Relaxed point defects in SnGe2O6 (C2/c)

Each is one defect in a periodic cell, named by the atoms that it adds and removes. Nearby atoms may have rearranged, and its site needn't be the most stable one. Unless it was free, the lattice is the bulk crystal's, which may come from another functional.

One interstitial C atom (CGe16O48Sn8, charge +2), loosely relaxed in r2SCAN:
73
Lattice="-9.9923 0 0.1738 -1.7813 9.0602 5.3143 1.7813 9.0602 -5.3143" pbc="T T T"
O -4.588 9.089 -4.865
O -7.427 8.422 -4.423
Ge -1.77 8.262 -4.013
Sn 1.267 10.016 -3.996
Ge -5.767 8.369 -3.82
O -0.282 11.171 -3.624
O -0.068 8.446 -3.42
O -2.832 8.876 -2.76
O -0.414 4.655 -2.502
O -0.429 13.857 -2.459
O -5.539 8.872 -2.195
O -3.201 5.197 -1.884
O -8.294 9.771 -1.789
O -3.234 14.268 -1.845
O -2.911 11.566 -1.675
O -7.962 7.221 -1.402
Sn 0.331 8.207 -1.399
Ge -2.592 9.885 -1.358
Ge -1.492 5.317 -1.287
Sn -4.522 12.637 -1.295
Ge -7.479 14.512 -1.308
Sn -4.47 3.644 -1.22
Ge -6.602 9.854 -1.17
O -6.142 11.524 -1.153
Ge -1.539 14.398 -1.212
O -1.214 7.018 -1.125
O -1.197 16.074 -0.907
O -0.907 9.74 -0.722
O -5.841 14.196 -0.653
O -5.84 5.145 -0.581
Ge -7.474 5.861 -0.491
O -8.586 4.557 -0.132
O -3.696 9.354 -0.103
O -1.295 4.419 0.201
O -1.288 13.369 0.171
O -8.5 14.066 0.154
O -6.371 9.085 0.383
O -4.065 12.852 0.746
O -4.08 3.893 0.808
O -9.303 8.133 0.853
O -3.862 6.65 1.04
O -3.99 15.655 1.032
O -8.839 2.03 1.229
O -7.063 6.615 1.192
C -8.402 14.778 1.248
Ge -3.545 8.339 1.307
Sn -0.479 9.806 1.324
O -7.242 15.588 1.332
Ge -8.467 3.713 1.424
Ge -2.377 3.794 1.429
Ge -7.617 8.431 1.414
O -8.539 10.451 1.406
Ge -2.368 12.725 1.39
Sn -5.393 14.311 1.393
Sn -5.344 5.442 1.458
O -1.977 11.057 1.656
O -6.772 3.963 2.012
O -1.857 8.382 1.958
O -6.794 12.941 2.112
Ge -8.609 12.14 2.211
O -9.162 14.677 2.166
O -9.549 4.464 2.608
O -4.619 8.926 2.555
O -7.338 8.554 3.139
O -10.048 9.678 3.591
O -4.663 11.576 3.775
O -9.736 7.108 3.856
Sn -1.427 8.161 3.98
Ge -4.38 9.876 3.999
O -7.816 11.353 3.965
Ge -8.319 9.639 4.109
O -2.695 9.724 4.608
O -5.516 9.273 5.195

One interstitial C atom (CGe16O48Sn8, charge +4), loosely relaxed in r2SCAN:
73
Lattice="-9.9923 0 0.1738 -1.7813 9.0602 5.3143 1.7813 9.0602 -5.3143" pbc="T T T"
O -4.58 9.422 -4.919
O -7.36 8.539 -4.411
Ge -1.833 8.31 -4.009
Sn 1.127 9.915 -3.987
O -6.983 11.026 -3.978
Ge -5.938 9.454 -3.849
O -0.212 11.212 -3.464
O -0.135 8.405 -3.376
O -2.917 8.798 -2.733
O -0.369 4.776 -2.552
O -5.523 9.245 -2.186
O -3.166 5.202 -1.912
O -8.309 9.697 -1.784
O -3.211 14.244 -1.835
O -3.02 11.499 -1.662
O -8.021 7.026 -1.522
Sn 0.336 8.163 -1.366
Ge -1.449 5.309 -1.28
Ge -2.691 9.823 -1.339
Ge -7.509 14.505 -1.304
Sn -4.324 3.634 -1.21
Sn -4.545 12.651 -1.215
Ge -1.52 14.389 -1.176
Ge -6.686 10.001 -1.056
O -6.293 11.698 -1.015
O -1.172 6.977 -0.931
O -1.122 16.035 -0.774
O -0.992 9.675 -0.728
O -5.861 14.284 -0.654
O -5.775 5.029 -0.581
Ge -7.43 5.697 -0.629
O -8.513 4.384 -0.17
O -3.724 0.339 -0.064
O -3.749 9.312 -0.036
O -1.29 4.251 0.111
O -1.287 13.277 0.146
O -8.527 13.975 0.164
O -6.473 9.251 0.504
O -4.014 3.802 0.817
O -4.078 12.949 0.768
O -9.213 8.347 0.863
O -3.982 15.714 0.94
O -3.844 6.561 0.956
O -7.041 6.49 1.103
O -8.994 11.058 1.063
Ge -3.53 8.234 1.313
Sn -0.61 9.882 1.281
C -8.293 14.51 1.329
Ge -7.529 8.204 1.408
Ge -2.393 12.759 1.407
Sn -5.39 14.441 1.376
Ge -8.414 3.728 1.462
Ge -2.306 3.81 1.47
Sn -5.276 5.335 1.465
O -7.405 15.38 1.552
O -2.09 11.089 1.762
O -6.738 3.905 2.049
O -1.852 8.361 1.973
O -6.553 12.773 2.01
Ge -8.221 12.173 2.078
O -8.94 13.878 2.306
O -9.556 4.473 2.572
O -4.616 8.675 2.624
O -2.192 4.896 2.834
O -7.311 8.627 3.095
O -10.056 9.712 3.502
O -4.672 11.474 3.608
O -7.887 11.448 3.738
O -9.727 7.105 3.85
Ge -4.392 9.792 3.946
Sn -1.412 8.148 3.994
Ge -8.354 9.69 3.996
O -2.714 9.707 4.603

One interstitial C atom (CGe16O48Sn8), loosely relaxed in r2SCAN:
73
Lattice="-9.9923 0 0.1738 -1.7813 9.0602 5.3143 1.7813 9.0602 -5.3143" pbc="T T T"
O -4.591 8.905 -5.008
O -7.371 8.458 -4.505
Sn 1.288 10.078 -4.283
Ge -1.643 8.348 -4.011
Ge -5.707 8.26 -3.816
O -5.305 6.58 -3.597
O 0.064 8.558 -3.449
O -2.704 9.241 -2.939
O -5.537 9.229 -2.377
O -0.522 13.372 -2.273
O -0.48 4.429 -2.226
O -8.25 10.687 -2.124
O -3.273 5.21 -1.822
O -3.241 14.21 -1.811
O -7.971 6.917 -1.705
O -2.861 11.592 -1.367
Ge -7.584 5.279 -1.288
C -8.075 9.745 -1.333
Ge -2.538 9.887 -1.326
Sn -4.593 3.645 -1.22
Ge -1.578 5.362 -1.232
O -1.176 7.056 -1.239
Sn -9.511 8.098 -1.194
Sn -4.513 12.663 -1.152
Ge -1.543 14.337 -1.221
Ge -7.546 14.36 -1.236
O -6.161 2.465 -0.901
Ge -6.187 9.649 -0.779
O -0.879 9.671 -0.701
O -5.913 5.186 -0.598
O -5.884 14.174 -0.568
O -5.801 11.324 -0.497
O -3.696 9.018 -0.302
O -8.652 13.733 -0.023
O -8.619 4.847 0.059
O -1.441 4.783 0.409
O -6.176 8.352 0.428
O -1.358 13.741 0.41
O -8.876 2.136 0.843
O -4.191 3.911 0.819
O -9.116 8.302 0.944
O -4.075 13.041 0.876
O -8.801 11.062 1.077
O -2.139 2.096 1.179
O -3.885 6.552 1.249
Ge -3.501 8.248 1.285
O -3.857 15.72 1.265
Ge -8.434 3.729 1.398
Ge -2.491 3.783 1.389
Ge -8.438 12.741 1.4
Sn -5.506 5.418 1.47
Sn -10.413 9.937 1.467
O -2 11.122 1.513
Ge -2.397 12.815 1.477
Sn -5.441 14.538 1.456
Ge -7.469 8.087 1.627
O -1.789 8.403 1.856
O -7.137 6.423 2.03
O -6.767 3.77 2.1
O -6.776 12.963 2.058
O -4.537 9.19 2.322
O -9.513 4.299 2.66
O -9.546 13.24 2.673
O -7.244 9.235 2.93
O -10.005 9.678 3.497
O -9.707 6.979 3.82
O -4.77 11.591 3.788
Sn -1.332 8.115 3.888
Ge -4.392 9.899 3.901
O -2.919 6.969 4.09
Ge -8.333 9.851 4.166
O -2.667 9.688 4.391
O -5.404 8.993 5.002

One interstitial C atom (CGe16O48Sn8, charge +1, atomic moments summing to 0.8 μB), loosely relaxed in r2SCAN:
73
Lattice="-9.9923 0 0.1738 -1.7813 9.0602 5.3143 1.7813 9.0602 -5.3143" pbc="T T T"
O -4.587 8.889 -5.046
O -7.375 8.43 -4.544
Sn 1.302 10.045 -4.298
Ge -1.61 8.31 -3.989
O -0.335 11.108 -4.033
Ge -5.707 8.241 -3.865
O -5.286 6.586 -3.561
O 0.095 8.556 -3.37
O -2.716 9.193 -2.942
O -7.728 13.322 -2.626
O -5.653 9.269 -2.452
O -0.522 13.37 -2.273
O -0.483 4.422 -2.225
O -8.292 10.723 -1.974
O -3.278 5.185 -1.813
O -3.24 14.228 -1.825
O -7.977 6.945 -1.655
Ge -2.525 9.915 -1.371
O -2.866 11.606 -1.406
Ge -7.593 5.287 -1.272
Sn -4.605 3.638 -1.219
Ge -1.588 5.328 -1.215
O -1.211 7.032 -1.191
C -7.998 9.835 -1.237
Sn -4.513 12.696 -1.159
Ge -1.539 14.349 -1.234
Ge -7.549 14.371 -1.243
Sn -9.535 8.055 -1.134
O -6.187 2.472 -0.91
Ge -5.799 9.577 -0.736
O -0.885 9.649 -0.717
O -5.923 5.186 -0.595
O -5.891 14.178 -0.563
O -5.773 11.298 -0.51
O -3.799 9.103 -0.33
O -8.658 13.793 -0.01
O -8.641 4.82 0.055
O -1.427 4.712 0.409
O -6.203 8.3 0.389
O -1.365 13.778 0.405
O -4.189 3.9 0.823
O -8.865 2.103 0.926
O -9.129 8.33 0.935
O -4.082 13.036 0.866
O -8.821 11.104 1.063
O -3.897 6.57 1.181
Ge -3.521 8.255 1.281
O -3.826 15.686 1.306
Ge -8.438 3.726 1.409
Ge -2.493 3.745 1.402
Ge -8.449 12.781 1.401
Sn -5.506 5.416 1.459
Sn -10.423 9.989 1.463
O -2.026 11.142 1.457
Ge -2.4 12.844 1.468
Sn -5.438 14.529 1.466
Ge -7.48 8.092 1.621
O -1.808 8.436 1.803
O -7.146 6.428 2.009
O -6.768 3.779 2.099
O -6.782 12.959 2.056
O -4.555 9.231 2.286
O -9.562 13.288 2.664
O -7.242 9.257 2.904
O -10.017 9.684 3.478
O -9.699 6.987 3.766
Sn -1.332 8.108 3.844
Ge -4.4 9.876 3.9
O -4.783 11.566 3.856
O -2.932 6.985 4.023
Ge -8.341 9.859 4.143
O -2.666 9.686 4.377
O -5.352 8.916 5.009

One interstitial C atom (CGe16O48Sn8, charge +3, atomic moments summing to 0.8 μB), loosely relaxed in r2SCAN:
73
Lattice="-9.9923 0 0.1738 -1.7813 9.0602 5.3143 1.7813 9.0602 -5.3143" pbc="T T T"
O -4.598 9.091 -4.86
O -7.428 8.417 -4.421
Ge -1.78 8.288 -4.02
Sn 1.253 9.997 -4.001
Ge -5.784 8.42 -3.781
O -0.273 11.153 -3.574
O -0.085 8.435 -3.406
O -2.871 8.792 -2.739
O -0.392 4.753 -2.558
O -5.568 8.905 -2.146
O -3.164 5.184 -1.902
O -8.316 9.758 -1.791
O -3.211 14.243 -1.848
O -2.969 11.517 -1.689
O -7.961 7.207 -1.377
Sn 0.325 8.222 -1.382
Ge -2.656 9.84 -1.356
Ge -1.452 5.314 -1.276
Sn -4.533 12.638 -1.291
Ge -7.486 14.531 -1.308
Sn -4.373 3.618 -1.203
O -6.194 11.581 -1.177
Ge -1.517 14.375 -1.2
Ge -6.647 9.91 -1.144
O -1.162 6.993 -0.979
O -1.153 16.039 -0.867
O -0.972 9.715 -0.721
O -5.8 5.077 -0.595
Ge -7.44 5.785 -0.581
O -5.856 14.221 -0.636
O -8.55 4.497 -0.164
O -3.741 0.285 -0.098
O -3.738 9.326 -0.071
O -1.287 4.292 0.137
O -1.294 13.295 0.152
O -8.506 14.109 0.18
O -6.465 9.285 0.48
O -4.091 12.875 0.744
O -4.037 3.833 0.812
O -9.228 8.342 0.867
O -3.842 6.589 0.983
O -3.98 15.684 0.975
O -7.02 6.552 1.135
O -8.866 10.973 1.166
O -8.841 2.015 1.254
Ge -3.526 8.272 1.302
Sn -0.548 9.893 1.304
C -8.379 14.766 1.3
Ge -8.46 3.699 1.425
Ge -2.329 3.774 1.45
Ge -7.53 8.271 1.403
Ge -2.401 12.739 1.397
Sn -5.369 14.361 1.385
O -7.286 15.607 1.412
Sn -5.3 5.368 1.451
O -2.065 11.076 1.743
O -1.84 8.377 1.946
O -6.765 3.955 2.012
O -6.786 12.946 2.129
Ge -8.486 12.23 2.318
O -9.1 14.502 2.251
O -9.534 4.53 2.569
O -4.61 8.754 2.596
O -2.185 4.825 2.841
O -7.326 8.601 3.101
O -10.038 9.709 3.547
O -4.659 11.51 3.631
O -9.706 7.14 3.868
O -7.791 11.331 3.904
Sn -1.425 8.163 3.964
Ge -4.383 9.822 3.96
Ge -8.341 9.606 4.107
O -2.704 9.701 4.6
